Relaxed structures from a DFT study of Sn(NMe2)4 adsorbed on fluorinated monoclinic HfO2(001), with 7.6 bridging F per nm²

They can include metastable forms and reference structures, such as a clean host or a free molecule. Learned potentials proposed many of the starting structures, and made any amorphous part.

A slab (C8F16H24Hf32N4O56Sn), relaxed in r2SCAN+rVV10 with the first 28 atoms held:
141
Lattice="10.179 0 0 0 10.3684 0 0 0 34" pbc="T T F"
F 4.031 1.17 5
F 9.121 1.17 5
F 4.032 6.354 5
F 9.121 6.354 5
O 4.256 3.743 5.235
O 9.346 3.743 5.235
O 4.256 8.927 5.235
O 9.346 8.927 5.235
F 1.398 0.967 5.609
F 6.487 0.967 5.609
F 1.398 6.151 5.609
F 6.488 6.151 5.609
Hf 3.034 4.912 6.149
Hf 8.123 4.912 6.149
Hf 3.034 10.096 6.149
Hf 8.123 10.096 6.149
Hf 0.001 2.387 6.374
Hf 5.09 2.387 6.374
Hf 0.001 7.572 6.374
Hf 5.09 7.572 6.374
O 1.676 3.53 6.748
O 6.765 3.53 6.748
O 1.676 8.714 6.748
O 6.765 8.714 6.748
O 3.606 1.24 7.465
O 8.695 1.24 7.466
O 3.606 6.424 7.466
O 8.695 6.424 7.465
O 4.038 3.888 7.763
O 9.128 3.887 7.762
O 4.038 9.074 7.775
O 9.127 9.075 7.777
O 0.848 1.6 8.274
O 5.941 1.598 8.27
O 0.851 6.786 8.262
O 5.94 6.787 8.261
Hf 2.463 2.771 8.659
Hf 7.555 2.769 8.659
Hf 2.454 7.966 8.67
Hf 7.546 7.962 8.668
Hf 4.72 0.219 9.121
Hf 9.809 0.219 9.129
Hf 4.699 5.413 9.104
Hf 9.793 5.41 9.101
O 1.264 4.214 9.44
O 6.355 4.217 9.431
O 1.285 9.415 9.459
O 6.377 9.413 9.458
O 8.226 6.507 10.043
O 3.143 1.32 10.059
O 8.226 1.319 10.076
O 3.132 6.512 10.052
O 3.603 3.84 10.326
O 8.698 3.833 10.322
O 3.628 9.036 10.357
O 8.715 9.032 10.364
O 0.389 6.129 10.939
O 5.479 6.133 10.934
O 0.384 0.927 10.989
O 5.478 0.927 10.979
Hf 2.038 4.936 11.27
Hf 7.133 4.946 11.251
Hf 2.082 10.14 11.332
Hf 7.157 10.132 11.322
Hf 4.247 2.374 11.723
Hf 9.353 2.382 11.735
Hf 4.297 7.595 11.727
Hf 9.411 7.595 11.73
O 0.784 3.562 12.117
O 5.885 3.557 12.099
O 0.886 8.702 12.097
O 5.973 8.687 12.09
O 2.667 1.315 12.647
O 2.719 6.468 12.623
O 7.832 6.46 12.606
O 7.756 1.304 12.696
O 3.136 3.935 12.889
O 8.225 3.937 12.873
O 3.218 9.143 12.981
O 8.295 9.131 12.982
O 0.012 6.812 13.636
O 5.09 6.782 13.612
O 4.986 1.704 13.656
O 10.065 1.69 13.704
Hf 6.704 2.772 13.919
Hf 1.648 2.737 13.976
Hf 1.721 7.939 13.983
Hf 6.785 7.869 13.951
Hf 3.717 5.428 14.217
Hf 8.855 5.408 14.203
Hf 8.836 0.254 14.416
Hf 3.786 0.288 14.498
F 0.299 9.35 14.645
F 5.416 4.272 14.719
F 5.375 9.24 14.687
F 0.304 4.216 14.783
O 7.253 1.311 15.211
O 2.326 1.365 15.183
O 7.625 6.524 15.151
O 2.522 6.582 15.176
F 2.754 3.941 15.346
F 7.875 3.863 15.318
F 2.687 9.118 15.438
F 7.702 9.077 15.413
H 5.224 2.795 16.386
H 9.366 2.513 16.504
N 4.758 0.72 16.626
N 9.158 0.409 16.66
H 0.698 1.628 16.81
H 3.54 2.446 16.772
H 5.514 8.106 16.792
C 9.809 1.677 17.044
C 4.567 2.151 16.969
H 0.735 9.647 16.992
H 9.398 8.729 17.12
Sn 6.951 0.45 17.162
C 9.877 9.685 17.332
H 6.877 7.155 17.393
H 2.895 0.336 17.543
H 7.73 3.441 17.523
H 3.949 9.288 17.453
C 3.93 10.359 17.624
C 6.115 7.892 17.678
H 4.784 2.328 18.024
H 9.694 1.863 18.117
N 6.685 9.101 18.233
H 5.445 7.419 18.413
H 9.882 9.842 18.415
C 7.325 3.217 18.507
H 4.281 0.19 18.64
H 6.391 3.795 18.615
N 7.11 1.798 18.696
H 8.304 8.055 19.144
H 8.027 3.603 19.261
C 7.525 8.799 19.373
H 8.018 9.696 19.751
C 6.406 1.552 19.939
H 6.146 0.5 20.049
H 5.476 2.141 20.02
H 6.915 8.386 20.191
H 7.036 1.839 20.794

A slab (C8F16H24Hf32N4O56Sn), relaxed in r2SCAN+rVV10 with the first 28 atoms held:
141
Lattice="10.179 0 0 0 10.3684 0 0 0 34" pbc="T T F"
F 4.031 1.17 5
F 9.121 1.17 5
F 4.032 6.354 5
F 9.121 6.354 5
O 4.256 3.743 5.235
O 9.346 3.743 5.235
O 4.256 8.927 5.235
O 9.346 8.927 5.235
F 1.398 0.967 5.609
F 6.487 0.967 5.609
F 1.398 6.151 5.609
F 6.488 6.151 5.609
Hf 3.034 4.912 6.149
Hf 8.123 4.912 6.149
Hf 3.034 10.096 6.149
Hf 8.123 10.096 6.149
Hf 0.001 2.387 6.374
Hf 5.09 2.387 6.374
Hf 0.001 7.572 6.374
Hf 5.09 7.572 6.374
O 1.676 3.53 6.748
O 6.765 3.53 6.748
O 1.676 8.714 6.748
O 6.765 8.714 6.748
O 3.606 1.24 7.465
O 8.695 1.24 7.466
O 3.606 6.424 7.466
O 8.695 6.424 7.465
O 4.038 3.889 7.776
O 9.126 3.89 7.78
O 4.038 9.072 7.763
O 9.128 9.072 7.762
O 0.852 1.602 8.262
O 5.942 1.599 8.256
O 0.848 6.785 8.274
O 5.944 6.778 8.267
Hf 2.454 2.783 8.671
Hf 7.544 2.777 8.669
Hf 2.463 7.956 8.659
Hf 7.554 7.953 8.66
Hf 4.699 0.23 9.103
Hf 9.793 0.226 9.102
Hf 4.721 5.403 9.12
Hf 9.809 5.403 9.129
O 1.264 9.4 9.439
O 6.352 9.399 9.435
O 1.284 4.23 9.46
O 6.372 4.221 9.468
O 8.227 1.324 10.045
O 3.133 1.327 10.052
O 3.145 6.504 10.056
O 8.227 6.504 10.075
O 3.603 9.025 10.327
O 8.698 9.019 10.322
O 3.627 3.852 10.359
O 8.713 3.85 10.371
O 0.389 0.946 10.941
O 5.487 0.963 10.925
O 0.386 6.112 10.987
O 5.485 6.122 10.972
Hf 7.155 4.949 11.327
Hf 2.083 4.956 11.333
Hf 2.038 10.122 11.271
Hf 7.135 10.136 11.251
Hf 4.297 2.409 11.73
Hf 9.409 2.411 11.736
Hf 4.248 7.558 11.721
Hf 9.356 7.568 11.732
O 0.884 3.521 12.101
O 5.955 3.526 12.118
O 0.789 8.743 12.113
O 5.876 8.759 12.107
O 2.722 1.284 12.623
O 7.827 1.279 12.614
O 2.67 6.503 12.637
O 7.759 6.492 12.69
O 3.137 9.119 12.892
O 8.228 9.127 12.87
O 8.288 3.944 12.994
O 3.22 3.958 12.983
O 0.011 1.627 13.636
O 5.101 1.573 13.605
O 4.996 6.875 13.648
O 10.07 6.873 13.697
Hf 6.706 7.968 13.913
Hf 6.773 2.695 13.967
Hf 1.72 2.754 13.983
Hf 1.654 7.916 13.973
Hf 3.717 0.236 14.223
Hf 8.85 0.232 14.208
Hf 8.839 5.444 14.413
Hf 3.803 5.461 14.502
F 0.284 4.154 14.648
F 5.331 3.987 14.76
F 0.305 9.404 14.767
F 5.402 9.426 14.758
O 2.52 1.39 15.174
O 7.629 1.363 15.165
O 2.335 6.531 15.167
O 7.261 6.518 15.202
F 7.872 9.064 15.311
F 2.665 3.931 15.431
F 7.669 3.937 15.431
F 2.757 9.109 15.352
H 4.785 8.008 16.408
H 9.277 7.738 16.52
N 9.179 5.62 16.643
N 4.771 5.893 16.635
H 0.673 6.908 16.657
H 0.795 4.584 17.049
C 9.81 6.911 16.988
H 9.519 3.575 17.061
C 4.377 7.253 17.076
H 3.292 7.35 17.05
H 7.603 2.597 17.184
Sn 6.991 5.749 17.179
C 9.918 4.551 17.331
H 6.519 8.878 17.317
H 4.366 3.936 17.384
H 3.001 5.068 17.447
C 4.082 4.972 17.57
H 6.044 2.293 17.955
C 7.038 2.755 18.096
H 9.808 7.074 18.068
H 4.731 7.449 18.092
H 8.019 9.166 18.188
C 7.031 8.682 18.255
H 9.837 4.662 18.416
N 6.957 4.149 18.471
N 7.145 7.268 18.537
H 4.316 5.229 18.604
H 7.534 2.189 18.898
H 6.473 9.193 19.054
C 6.281 4.274 19.749
H 5.343 3.697 19.78
C 7.905 7.048 19.752
H 8.816 7.667 19.776
H 8.209 6.006 19.853
H 6.045 5.31 19.987
H 6.924 3.884 20.552
H 7.318 7.316 20.644

The free adsorbate (C8H24N4Sn), relaxed in r2SCAN+rVV10:
37
C8H24N4Sn
Sn -0.021 -0.073 -0.016
C 0.696 -2.466 1.68
N -0.187 -1.97 0.646
C -0.65 -3.005 -0.253
H 1.577 -2.992 1.276
H 0.166 -3.18 2.325
H 1.05 -1.646 2.306
H -1.318 -2.581 -1.005
H -1.212 -3.768 0.302
H 0.174 -3.521 -0.773
C -1.576 0.718 -2.509
N -1.673 0.301 -1.128
C -2.848 0.82 -0.46
H -1.578 1.815 -2.632
H -2.429 0.33 -3.082
H -0.663 0.328 -2.962
H -3.758 0.483 -0.976
H -2.902 0.454 0.567
H -2.882 1.922 -0.43
C 1.861 1.469 -1.835
N 1.548 0.17 -1.279
C 2.726 -0.649 -1.074
H 2.306 1.359 -2.834
H 0.957 2.072 -1.944
H 2.578 2.041 -1.225
H 3.236 -0.823 -2.031
H 2.446 -1.623 -0.668
H 3.46 -0.193 -0.39
C -0.807 0.732 2.784
N 0.162 0.961 1.73
C 0.592 2.343 1.668
H -1.142 -0.307 2.775
H -1.697 1.38 2.704
H -0.352 0.931 3.764
H 1.332 2.48 0.878
H 1.064 2.634 2.615
H -0.235 3.051 1.488
